Relaxed structures from a DFT study of interstitial O in amorphous In-Zn oxide (In:Zn = 5:1)

They can include metastable forms and reference structures, such as a clean host or a free molecule. Learned potentials proposed many of the starting structures, and made any amorphous part.

A periodic cell (In60O103Zn12), relaxed in r2SCAN:
175
Lattice="13.2382 0 0 0 13.2382 0 0 0 13.2382" pbc="T T T"
O 3.817 11.723 0.069
O 7.4 2.018 0.185
In 13.158 12.159 0.236
In 11.125 1.725 0.34
Zn 7.218 8.124 0.333
O 12.554 8.448 0.505
In 9.502 10.506 0.492
Zn 7.997 0.151 0.599
O 2.655 6.03 0.634
O 5.843 6.696 0.587
In 5.36 1.882 0.671
In 2.509 10.234 0.7
In 5.723 11.048 0.774
O 10.214 3.465 1.043
O 10.658 6.14 1.053
In 4.023 7.61 1.122
O 11.299 11.383 1.067
O 1.354 3.375 1.18
O 6.099 13.062 1.248
In 3.301 4.206 1.302
In 0.704 7.048 1.426
O 12.499 0.693 1.56
O 9.542 0.779 1.624
In 1.477 1.361 1.623
O 7.872 4.759 1.714
O 2.141 8.456 1.701
O 4.508 9.687 1.71
O 7.735 10.848 1.679
O 0.864 11.028 1.811
O 3.628 2.129 1.922
In 8.392 2.735 2.152
Zn 9.658 7.287 2.189
O 10.105 9.197 2.151
In 12.199 9.716 2.18
O 7.766 7.814 2.298
O 13.158 5.452 2.376
In 11.164 4.63 2.551
In 6.511 6.061 2.582
In 11.017 12.826 2.698
O 6.393 2.119 2.819
O 4.463 4.737 3.106
O 4.831 7.361 3.099
In 6.037 0.034 3.315
In 8.303 9.656 3.309
O 1.552 0.342 3.383
O 12.877 8.162 3.475
O 12.431 3.289 3.677
O 12.172 11.339 3.681
In 4.403 2.777 3.833
O 9.638 3.408 3.8
O 10.204 6.173 3.767
In 4.584 9.404 3.803
In 1.095 11.529 3.885
In 0.753 4.601 4.083
O 5.011 11.504 4.127
O 2.6 9.939 4.238
O 10.234 0.498 4.364
O 9.529 10.907 4.458
O 4.517 0.845 4.564
O 1.971 6.407 4.561
O 6.683 9.439 4.603
O 2.279 3.205 4.691
In 4.048 6.189 4.667
Zn 11.668 7.075 4.729
O 6.82 5.865 4.808
In 1.265 8.465 4.782
In 11.16 2.252 4.89
In 8.883 4.992 4.997
O 7.176 13.13 5.07
In 1.409 1.234 5.291
Zn 3.69 12.422 5.334
In 11.358 10.311 5.412
O 12.867 5.712 5.625
Zn 6.573 7.716 5.635
O 0.219 10.126 5.592
In 9.144 12.568 5.637
O 4.538 8.037 5.652
O 1.851 12.358 5.697
O 12.675 1.059 5.772
In 6.305 11.158 5.846
O 5.05 3.17 5.911
O 10.874 8.386 5.895
O 7.879 3.499 6.134
In 5.8 1.197 6.267
Zn 6.315 4.572 6.461
O 3.627 5.522 6.691
O 10.014 5.492 6.663
In 1.5 6.04 6.8
O 2.806 1.415 6.912
O 10.958 2.823 6.936
In 3.133 3.435 6.871
O 4.981 12.549 6.868
O 7.853 7.902 6.977
O 1.625 8.116 6.97
O 8.057 11.286 7.036
In 0.794 11.232 7.245
O 11.43 11.533 7.17
O 1.02 4.018 7.253
In 11.9 4.713 7.257
O 9.614 0.51 7.355
In 3.646 8.828 7.405
In 9.852 7.405 7.475
O 5.485 9.951 7.457
In 11.8 0.582 7.634
In 8.918 2.518 7.574
O 7.01 1.28 7.914
O 2.697 10.643 8.149
O 6.222 5.348 8.209
In 7.463 9.477 8.243
O 0.433 13.05 8.184
O 11.929 6.8 8.306
In 8.136 12.758 8.608
In 2.292 0.628 8.747
O 9.569 9.052 8.848
In 4.7 11.537 8.759
In 4.282 5.798 8.879
O 0.039 10.083 8.93
O 3.443 3.809 8.996
O 1.665 6.16 9.02
In 0.334 7.908 8.983
In 11.127 10.408 8.987
O 4.206 7.859 9.15
O 12.271 4.274 9.344
In 1.222 4.085 9.417
O 9.184 6.342 9.409
O 8.997 3.288 9.511
O 6.768 11.35 9.469
O 4.244 0.216 9.574
Zn 5.869 1.255 9.575
In 7.653 4.939 9.603
O 11.482 1.163 9.689
O 9.68 11.726 9.745
Zn 11.123 5.927 9.937
O 1.408 2.069 9.961
O 7.04 8.698 10.177
O 6.026 3.017 10.294
In 1.914 10.446 10.276
O 7.786 0.574 10.43
O 1.732 12.587 10.448
In 10.979 3.125 10.558
O 11.947 8.775 10.581
O 4.025 10.631 10.556
O 1.433 8.34 10.743
In 8.982 7.94 10.794
In 5.037 8.821 10.924
In 0.096 0.847 10.97
O 4.489 5.665 11.022
In 10.008 0 11.085
In 4.071 3.429 11.111
O 11.159 7.631 11.069
In 7.749 10.806 11.194
In 7.775 2.455 11.402
O 2.058 4.414 11.418
In 2.48 6.577 11.627
O 7.61 4.614 11.721
O 10.738 4.983 11.65
In 3.233 13.028 11.838
O 9.814 1.921 11.903
O 9.368 9.701 11.861
O 4.276 1.515 12.11
O 12.526 2.612 12.116
Zn 0.052 8.981 12.063
O 11.883 13.032 12.055
O 1.058 10.631 12.329
Zn 5.922 5.361 12.45
O 3.646 8.242 12.359
O 8.706 12.189 12.54
O 0.293 6.224 12.596
O 8.502 7.089 12.621
O 6.412 9.725 12.551
In 0.447 4.179 12.766
Zn 11.634 6.773 12.791
O 1.419 0.403 12.979
In 9.144 5.13 13.146
O 4.846 3.873 13.18

A periodic cell (In60O103Zn12), relaxed in HSE06:
175
Lattice="13.2382 0 0 0 13.2382 0 0 0 13.2382" pbc="T T T"
O 3.814 11.696 0.051
O 7.383 2.008 0.175
In 13.145 12.166 0.222
In 11.099 1.763 0.345
Zn 7.22 8.114 0.323
O 12.575 8.427 0.525
In 9.504 10.526 0.489
Zn 7.988 0.151 0.61
O 2.668 6.018 0.629
O 5.847 6.688 0.602
In 5.352 1.887 0.678
In 2.489 10.274 0.752
In 5.716 11.038 0.77
O 10.639 6.135 1.049
O 10.201 3.482 1.055
In 4.028 7.614 1.095
O 11.3 11.387 1.065
O 1.355 3.37 1.158
In 3.297 4.203 1.317
O 6.079 13.046 1.256
In 0.727 7.011 1.4
O 12.467 0.71 1.525
O 9.537 0.791 1.624
In 1.457 1.374 1.648
O 2.14 8.445 1.61
O 7.847 4.764 1.696
O 4.498 9.691 1.71
O 7.739 10.85 1.665
O 0.841 11.051 1.821
O 3.62 2.132 1.935
O 10.104 9.216 2.142
In 8.373 2.756 2.151
Zn 9.671 7.301 2.198
In 12.198 9.71 2.182
O 7.776 7.83 2.297
O 13.161 5.483 2.43
In 11.164 4.645 2.555
In 6.526 6.091 2.588
In 11.03 12.841 2.681
O 6.381 2.111 2.803
O 4.42 4.73 3.135
O 4.818 7.36 3.09
In 6.005 0.036 3.309
In 8.303 9.677 3.297
O 1.487 0.358 3.4
O 12.867 8.204 3.517
O 12.404 3.321 3.703
O 12.156 11.339 3.678
In 4.383 2.777 3.842
O 9.617 3.415 3.794
O 10.213 6.174 3.769
In 4.568 9.404 3.799
In 1.069 11.531 3.899
In 0.731 4.615 4.133
O 4.996 11.498 4.136
O 2.568 9.924 4.184
O 10.268 0.491 4.36
O 9.517 10.898 4.484
O 4.513 0.849 4.56
O 1.959 6.42 4.595
O 6.68 9.454 4.583
O 2.251 3.198 4.7
In 4.025 6.21 4.66
O 6.848 5.876 4.798
Zn 11.661 7.089 4.752
In 1.25 8.477 4.813
In 11.144 2.263 4.899
In 8.898 4.995 5.005
O 7.161 13.128 5.041
In 1.387 1.233 5.313
Zn 3.683 12.43 5.344
In 11.361 10.329 5.419
Zn 6.587 7.731 5.623
O 4.534 8.052 5.644
O 0.222 10.152 5.609
In 9.12 12.587 5.601
O 12.873 5.726 5.667
O 1.841 12.357 5.693
O 12.665 1.106 5.821
In 6.296 11.152 5.841
O 5.05 3.142 5.916
O 10.888 8.416 5.919
O 7.903 3.514 6.143
In 5.802 1.178 6.26
Zn 6.323 4.552 6.454
O 10.018 5.557 6.647
O 3.649 5.513 6.682
In 1.522 6.047 6.824
O 2.775 1.42 6.923
O 10.917 2.888 6.901
In 3.132 3.431 6.864
O 4.987 12.542 6.86
O 7.855 7.942 6.981
O 1.645 8.118 6.978
O 8.043 11.31 7.021
O 11.453 11.527 7.187
O 9.627 0.511 7.317
O 1.053 4.033 7.252
In 11.871 4.748 7.267
In 0.818 11.219 7.267
In 3.664 8.814 7.419
In 9.85 7.444 7.478
O 5.491 9.957 7.465
In 11.803 0.525 7.634
In 8.922 2.509 7.569
O 7.027 1.259 7.887
O 6.261 5.298 8.226
In 7.475 9.506 8.243
O 2.705 10.626 8.154
O 0.449 13.03 8.208
O 11.926 6.823 8.331
In 8.174 12.754 8.597
In 2.304 0.63 8.761
In 4.711 11.535 8.759
In 4.333 5.753 8.871
O 9.582 9.076 8.855
O 0.046 10.069 8.947
O 3.447 3.801 8.986
O 1.637 6.16 9.029
In 0.337 7.906 9.009
In 11.15 10.408 8.996
O 4.244 7.805 9.12
O 12.267 4.274 9.331
In 1.224 4.079 9.395
O 9.188 6.372 9.412
O 4.252 0.208 9.54
Zn 5.888 1.233 9.549
O 9.004 3.29 9.495
O 6.792 11.368 9.471
In 7.702 4.95 9.612
O 11.475 1.172 9.66
O 9.727 11.746 9.725
Zn 11.121 5.94 9.948
O 1.389 2.062 9.953
O 7.053 8.723 10.169
O 6.017 2.961 10.327
In 1.936 10.443 10.296
O 7.84 0.585 10.399
In 10.976 3.123 10.543
O 4.042 10.579 10.518
O 1.753 12.588 10.471
O 11.95 8.753 10.621
In 8.99 7.963 10.792
O 1.45 8.334 10.756
In 0.061 0.83 10.907
In 5.055 8.795 10.886
O 4.505 5.609 11.004
In 4.082 3.414 11.111
O 11.158 7.651 11.092
In 10.008 13.229 11.092
In 7.725 10.805 11.206
In 7.777 2.441 11.4
O 2.063 4.408 11.391
O 10.716 4.963 11.637
In 2.508 6.547 11.606
O 7.613 4.593 11.711
O 9.825 1.911 11.896
O 9.34 9.712 11.873
In 3.18 13.055 11.905
O 11.912 12.966 11.98
O 4.241 1.516 12.135
O 12.516 2.59 12.101
Zn 0.075 8.979 12.085
O 3.721 8.144 12.305
O 1.075 10.632 12.345
Zn 5.92 5.339 12.466
O 8.693 12.194 12.531
O 0.286 6.171 12.614
O 8.484 7.078 12.586
O 6.407 9.732 12.55
In 0.471 4.134 12.725
Zn 11.644 6.756 12.799
O 1.413 0.392 13.037
In 9.136 5.139 13.138
O 4.829 3.861 13.193

A periodic cell (In60O103Zn12, charge -1, net moment 1 μB), relaxed in r2SCAN:
175
Lattice="13.2382 0 0 0 13.2382 0 0 0 13.2382" pbc="T T T"
O 3.819 11.709 0.078
O 7.399 2.03 0.183
In 11.135 1.694 0.329
Zn 7.283 8.099 0.264
In 13.175 12.154 0.267
O 5.884 6.705 0.536
O 12.517 8.492 0.488
In 9.526 10.528 0.512
Zn 8.01 0.168 0.557
O 2.68 6.015 0.612
In 5.353 1.852 0.658
In 2.496 10.204 0.681
In 5.737 11.042 0.771
O 10.224 3.447 1.009
O 10.729 6.137 0.972
In 4.038 7.593 1.082
O 11.306 11.415 1.097
O 1.381 3.355 1.219
In 3.317 4.205 1.326
O 6.123 13.055 1.252
In 0.662 7.082 1.386
O 12.524 0.718 1.634
O 9.542 0.774 1.631
In 1.491 1.344 1.653
O 7.901 4.77 1.693
O 2.155 8.432 1.702
O 4.53 9.659 1.684
O 7.752 10.841 1.682
O 0.878 11.019 1.841
O 3.645 2.109 1.931
In 8.399 2.734 2.127
Zn 9.716 7.284 2.111
O 7.812 7.807 2.249
O 10.123 9.203 2.156
In 12.213 9.73 2.182
O 13.185 5.437 2.334
In 11.197 4.619 2.502
In 6.541 6.079 2.555
In 11.019 12.846 2.732
O 6.412 2.113 2.826
O 4.484 4.714 3.117
O 4.844 7.331 3.064
In 6.104 0.034 3.331
In 8.329 9.639 3.305
O 1.6 0.312 3.406
O 12.904 8.143 3.429
O 12.442 3.303 3.684
O 10.229 6.157 3.701
O 12.169 11.344 3.696
In 4.413 2.755 3.842
O 9.661 3.392 3.761
In 4.628 9.376 3.777
In 1.098 11.512 3.905
In 0.774 4.611 4.074
O 5.063 11.484 4.1
O 2.649 9.946 4.216
O 10.241 0.482 4.423
O 1.997 6.367 4.499
O 9.513 10.907 4.48
O 4.535 0.818 4.561
O 6.714 9.418 4.596
O 2.283 3.183 4.7
In 4.059 6.17 4.668
Zn 11.686 7.062 4.684
In 1.326 8.435 4.694
O 6.853 5.862 4.783
In 11.173 2.251 4.884
In 8.893 4.979 4.934
O 7.195 13.116 5.114
In 1.436 1.199 5.306
Zn 3.708 12.362 5.278
In 11.349 10.293 5.405
O 0.214 10.084 5.549
O 12.879 5.725 5.602
Zn 6.615 7.698 5.639
O 4.607 8 5.623
O 1.882 12.309 5.721
In 9.179 12.537 5.73
O 12.7 1.086 5.799
O 10.825 8.363 5.807
O 5.024 3.17 5.923
In 6.321 11.137 5.85
O 7.876 3.47 6.059
In 5.753 1.172 6.291
Zn 6.335 4.542 6.445
O 9.985 5.468 6.616
O 3.6 5.551 6.726
O 1.754 8.14 6.799
O 2.787 1.428 6.94
O 10.943 2.811 6.927
In 3.096 3.46 6.872
In 1.455 6.114 6.867
O 4.956 12.506 6.866
O 7.871 7.916 6.999
O 8.024 11.299 7.092
O 11.276 11.572 7.126
In 11.887 4.696 7.22
In 0.857 11.057 7.242
O 1.004 4.077 7.267
O 9.571 0.53 7.432
In 9.871 7.395 7.436
In 3.688 8.764 7.39
In 8.888 2.53 7.54
O 5.488 9.916 7.452
In 11.799 0.537 7.627
O 6.936 1.34 7.937
O 0.408 12.883 8.127
O 6.277 5.335 8.193
O 11.874 6.716 8.199
O 2.692 10.562 8.207
In 7.489 9.484 8.273
In 2.213 0.545 8.717
In 7.994 12.829 8.657
O 9.662 9.063 8.834
In 4.664 11.494 8.764
In 4.35 5.767 8.892
O 13.18 9.892 8.865
O 3.403 3.846 8.998
In 11.102 10.55 9.016
O 1.523 6.216 9.109
O 4.242 7.83 9.164
O 12.239 4.222 9.325
In 0.03 7.781 9.295
In 1.191 4.086 9.431
O 9.227 6.352 9.389
O 8.972 3.257 9.498
O 6.699 11.308 9.482
O 4.16 0.17 9.572
In 7.697 4.967 9.62
O 11.547 1.057 9.714
Zn 5.754 1.261 9.658
O 9.484 11.772 9.737
O 1.38 2.043 9.899
Zn 11.124 5.866 9.95
O 7.157 8.704 10.219
O 5.97 3.059 10.308
In 1.87 10.372 10.329
O 7.481 0.549 10.498
In 10.967 3.048 10.54
O 1.674 12.545 10.463
O 3.993 10.603 10.586
In 9.272 7.973 10.76
O 11.549 7.651 10.886
O 1.217 8.392 10.895
In 5.094 8.823 10.921
O 4.455 5.659 11.034
In 0.155 0.881 11.067
In 4.027 3.433 11.13
O 11.668 10.6 11.113
In 10.147 13.105 11.123
In 7.796 10.79 11.161
In 7.751 2.432 11.375
O 2.032 4.382 11.426
O 10.692 4.891 11.611
In 2.408 6.595 11.628
O 7.609 4.616 11.721
O 9.783 1.818 11.846
In 3.245 12.972 11.802
O 9.503 9.737 11.853
Zn 12.84 9.231 11.964
O 4.258 1.488 12.097
O 12.533 2.646 12.121
O 11.89 13.226 12.243
O 3.645 8.235 12.314
Zn 5.9 5.333 12.428
O 1.042 10.647 12.379
O 6.463 9.732 12.547
O 8.731 12.172 12.535
O 0.314 6.198 12.616
Zn 11.653 6.791 12.649
O 8.64 7.136 12.567
In 0.457 4.176 12.829
O 1.437 0.412 12.985
In 9.169 5.132 13.117
O 4.843 3.851 13.191

A periodic cell (In60O103Zn12, charge -1, net moment 1 μB), relaxed in HSE06:
175
Lattice="13.2382 0 0 0 13.2382 0 0 0 13.2382" pbc="T T T"
O 3.807 11.682 0.056
O 7.37 2.01 0.174
Zn 7.291 8.089 0.246
In 13.133 12.144 0.221
In 11.113 1.709 0.313
O 5.893 6.7 0.549
O 12.533 8.466 0.523
In 9.519 10.552 0.505
Zn 7.984 0.155 0.589
O 2.701 6.001 0.62
In 5.336 1.856 0.674
In 2.469 10.24 0.729
In 5.725 11.027 0.756
O 10.22 3.451 1.025
O 10.712 6.124 0.979
In 4.048 7.598 1.065
O 11.302 11.415 1.094
O 1.38 3.343 1.19
In 3.309 4.195 1.344
O 6.085 13.032 1.261
In 0.672 7.057 1.399
O 12.494 0.734 1.602
O 9.534 0.777 1.622
O 2.158 8.422 1.619
In 1.448 1.346 1.664
O 7.875 4.766 1.67
O 4.522 9.665 1.688
O 7.752 10.85 1.671
O 0.846 11.048 1.836
O 3.628 2.107 1.949
In 8.385 2.745 2.125
Zn 9.732 7.297 2.122
O 10.119 9.223 2.149
O 7.826 7.822 2.245
In 12.206 9.727 2.186
O 13.187 5.45 2.385
In 11.194 4.623 2.51
In 6.566 6.111 2.557
In 11.038 12.861 2.709
O 6.399 2.096 2.811
O 4.841 7.327 3.056
O 4.431 4.701 3.15
In 6.049 0.03 3.323
In 8.329 9.662 3.291
O 1.531 0.331 3.418
O 12.908 8.171 3.453
O 12.416 3.329 3.717
O 10.239 6.155 3.705
O 12.155 11.343 3.694
O 9.634 3.398 3.762
In 4.61 9.376 3.774
In 4.381 2.751 3.855
In 1.077 11.515 3.906
In 0.754 4.619 4.122
O 5.039 11.474 4.123
O 2.614 9.931 4.157
O 10.269 0.485 4.399
O 1.986 6.377 4.524
O 9.507 10.905 4.498
O 4.52 0.818 4.564
O 6.714 9.433 4.574
O 2.253 3.17 4.716
In 4.038 6.19 4.658
Zn 11.679 7.075 4.701
In 1.308 8.448 4.729
O 6.883 5.872 4.768
In 11.154 2.262 4.898
In 8.906 4.982 4.949
O 7.165 13.115 5.08
In 1.406 1.194 5.33
Zn 3.696 12.369 5.305
In 11.353 10.322 5.421
O 12.886 5.743 5.639
Zn 6.633 7.711 5.622
O 4.608 8.015 5.612
O 0.216 10.106 5.569
O 1.864 12.308 5.708
In 9.133 12.573 5.658
O 12.681 1.12 5.843
O 10.844 8.399 5.821
In 6.309 11.126 5.848
O 5.026 3.136 5.932
O 7.899 3.489 6.085
In 5.752 1.152 6.285
Zn 6.337 4.518 6.451
O 9.992 5.541 6.601
O 3.629 5.53 6.709
O 1.785 8.133 6.798
O 10.905 2.884 6.894
In 3.095 3.448 6.866
In 1.485 6.111 6.874
O 4.963 12.498 6.867
O 2.758 1.425 6.954
O 7.879 7.948 6.998
O 8.025 11.307 7.058
In 11.862 4.739 7.226
O 11.356 11.551 7.17
O 1.031 4.083 7.261
In 0.864 11.064 7.262
O 9.594 0.525 7.365
In 9.881 7.443 7.437
In 3.707 8.756 7.4
In 8.897 2.518 7.544
O 5.499 9.922 7.463
In 11.81 0.488 7.634
O 6.961 1.294 7.908
O 0.438 12.889 8.147
O 6.303 5.282 8.224
O 11.873 6.751 8.217
O 2.704 10.556 8.198
In 7.501 9.499 8.271
In 8.058 12.8 8.619
In 2.233 0.557 8.748
O 9.676 9.088 8.849
In 4.676 11.489 8.77
In 4.38 5.723 8.89
O 13.218 9.885 8.894
O 3.405 3.83 8.989
In 11.136 10.543 9.04
O 1.504 6.208 9.085
O 4.284 7.778 9.127
O 12.242 4.24 9.313
In 0.055 7.78 9.303
In 1.195 4.08 9.406
O 9.245 6.401 9.395
O 8.983 3.288 9.473
O 6.731 11.339 9.481
O 4.181 0.156 9.567
Zn 5.813 1.209 9.626
In 7.76 5.008 9.617
O 11.517 1.089 9.685
O 9.548 11.783 9.732
O 1.355 2.038 9.909
Zn 11.135 5.893 9.953
O 7.158 8.724 10.206
In 1.893 10.364 10.338
O 7.651 0.584 10.441
O 5.943 2.966 10.354
In 10.964 3.077 10.523
O 4.009 10.539 10.544
O 1.682 12.546 10.483
In 9.3 7.999 10.777
O 11.57 7.65 10.913
O 1.258 8.365 10.898
In 5.107 8.787 10.885
In 0.093 0.873 11.024
O 4.465 5.601 11.02
In 4.028 3.409 11.136
O 11.769 10.559 11.113
In 10.032 13.188 11.111
In 7.783 10.773 11.167
In 7.737 2.452 11.384
O 2.034 4.382 11.398
O 10.679 4.9 11.604
In 2.438 6.56 11.65
O 7.604 4.616 11.697
O 9.778 1.89 11.851
O 9.463 9.745 11.874
In 3.174 13.002 11.869
Zn 12.915 9.158 11.998
O 4.193 1.491 12.147
O 12.519 2.643 12.102
O 11.834 13.222 12.199
O 3.715 8.146 12.273
Zn 5.89 5.317 12.444
O 1.059 10.642 12.384
O 8.636 7.117 12.541
O 6.454 9.731 12.542
O 8.691 12.181 12.528
O 0.323 6.157 12.648
Zn 11.663 6.747 12.66
In 0.48 4.139 12.791
O 1.387 0.402 13.011
In 9.163 5.133 13.115
O 4.825 3.84 13.206

A periodic cell (In60O103Zn12, charge -1, net moment 1 μB), relaxed in HSE06:
175
Lattice="13.2382 0 0 0 13.2382 0 0 0 13.2382" pbc="T T T"
In 11.214 1.651 0.224
O 7.362 1.99 0.17
O 11.587 10.546 0.191
O 3.597 11.635 0.164
In 12.975 12.115 0.242
Zn 7.136 8.07 0.32
In 9.522 10.5 0.385
In 5.334 1.784 0.537
O 5.782 6.596 0.609
O 12.78 8.209 0.62
In 2.328 10.053 0.633
Zn 7.814 0.106 0.686
O 2.716 6.078 0.781
In 5.546 11.079 0.848
O 10.623 6.036 1.043
O 10.236 3.174 1.199
O 1.591 3.351 1.219
In 4.061 7.68 1.221
In 1.986 1.319 1.433
In 3.482 4.261 1.354
O 7.634 10.671 1.431
O 5.957 13.083 1.421
In 0.872 6.947 1.529
O 11.788 0.222 1.563
O 7.933 4.764 1.616
O 0.826 10.994 1.823
O 4.445 9.691 1.876
O 3.839 2.163 1.974
In 12.211 9.592 2.038
O 10.083 9.227 2.102
In 8.376 2.764 2.246
Zn 9.703 7.265 2.213
O 2.118 8.461 2.208
O 7.798 7.77 2.258
O 13.185 5.385 2.366
O 8.554 0.545 2.48
In 11.152 4.565 2.542
In 6.59 6.026 2.596
In 10.353 12.752 2.878
O 6.466 2.312 2.992
O 4.925 7.332 3.125
O 1.355 0.58 3.227
O 4.575 4.716 3.153
In 8.249 9.684 3.164
In 6.506 0.206 3.407
O 11.921 11.306 3.358
O 12.791 8.246 3.607
O 12.452 3.293 3.66
In 0.7 11.905 3.71
O 10.279 6.153 3.768
In 4.595 2.77 3.922
O 9.665 3.431 3.898
In 4.837 9.33 3.911
In 0.798 4.54 4.065
O 5.307 11.462 4.086
O 9.424 11.121 4.205
O 2.021 6.371 4.504
In 1.432 8.561 4.468
O 4.7 0.812 4.561
O 10.448 0.494 4.65
O 2.389 3.225 4.724
O 7.019 5.815 4.748
In 4.098 6.143 4.673
O 6.885 9.369 4.674
Zn 11.716 7.014 4.802
In 11.247 2.314 4.943
O 3.115 9.64 5.04
In 8.972 5.01 5.088
In 11.38 10.205 5.085
Zn 3.835 12.302 5.103
In 1.569 1.298 5.245
O 0.306 10.331 5.253
O 7.337 13.158 5.316
O 1.952 12.413 5.393
O 12.925 5.63 5.653
Zn 6.805 7.59 5.672
O 4.867 7.712 5.764
O 12.873 1.295 5.86
O 10.895 8.423 5.875
In 6.47 11.181 5.858
In 9.377 12.507 5.872
O 5.126 3.091 6.069
O 7.977 3.623 6.35
In 5.802 1.085 6.391
Zn 6.336 4.495 6.709
O 3.647 5.444 6.691
O 10.132 5.612 6.695
In 1.567 6.009 6.707
O 11.202 11.513 6.714
O 1.558 8.095 6.834
O 4.947 12.46 6.827
O 2.833 1.399 6.998
O 11.005 2.918 6.997
In 3.197 3.408 6.991
In 0.961 11.216 7.007
O 7.956 7.836 7.122
In 3.648 8.856 7.064
O 8.19 11.223 7.114
O 1.09 4.003 7.334
O 5.538 9.915 7.338
In 11.949 4.793 7.363
O 9.769 0.587 7.542
In 9.974 7.505 7.545
In 11.984 0.913 7.7
In 8.957 2.495 7.677
O 7.063 1.181 8.034
O 0.461 12.932 8.047
O 2.651 10.628 8.118
O 11.986 6.917 8.348
In 7.43 9.427 8.285
O 6.219 5.343 8.429
In 11.129 10.62 8.581
In 0.488 7.955 8.741
O 13.153 10.072 8.711
In 4.669 11.382 8.657
In 8.264 12.696 8.711
In 2.268 0.524 8.77
In 4.212 5.933 8.917
O 1.769 6.176 8.949
O 4.103 7.995 8.931
O 9.67 9.199 8.88
O 3.551 3.905 9.091
O 6.745 11.344 9.347
In 1.28 4.141 9.45
O 12.363 4.477 9.455
O 9.365 6.568 9.52
O 4.259 0.052 9.574
O 8.967 3.375 9.57
In 7.867 5.205 9.623
O 10.07 12.022 9.603
Zn 5.965 0.994 9.679
O 12.007 1.551 9.655
O 1.757 2.102 10.094
Zn 11.32 6.203 10.13
O 6.92 8.681 10.194
In 1.757 10.429 10.271
O 3.948 10.553 10.547
O 1.767 12.566 10.497
O 7.884 0.439 10.594
O 5.835 2.607 10.636
In 11.068 3.221 10.596
O 1.238 8.38 10.618
In 9.263 8.245 10.849
In 4.765 8.55 10.932
In 0.288 0.955 11.125
In 3.803 3.02 11.088
O 4.414 6.381 11.089
In 7.04 10.584 11.242
O 11.388 7.943 11.282
In 9.935 13.094 11.306
In 7.802 2.485 11.397
O 2.144 4.474 11.424
In 3.617 12.637 11.611
O 7.497 4.702 11.652
O 10.66 5.028 11.659
In 2.255 6.707 11.675
O 8.975 10.145 11.693
O 9.868 1.948 11.819
O 11.912 13.197 11.996
Zn 12.716 9.177 12.118
O 5.913 12.196 12.063
O 12.603 2.713 12.207
Zn 5.711 5.367 12.331
O 0.888 10.548 12.276
O 3.827 1.319 12.375
O 0.361 6.127 12.601
O 8.605 7.309 12.595
O 3.204 8.427 12.625
O 5.97 9.419 12.65
Zn 11.699 6.716 12.83
In 0.632 4.147 12.874
O 4.715 3.809 12.99
O 1.123 0.409 13.101
In 9.044 5.285 13.07
O 9.337 12.544 13.201
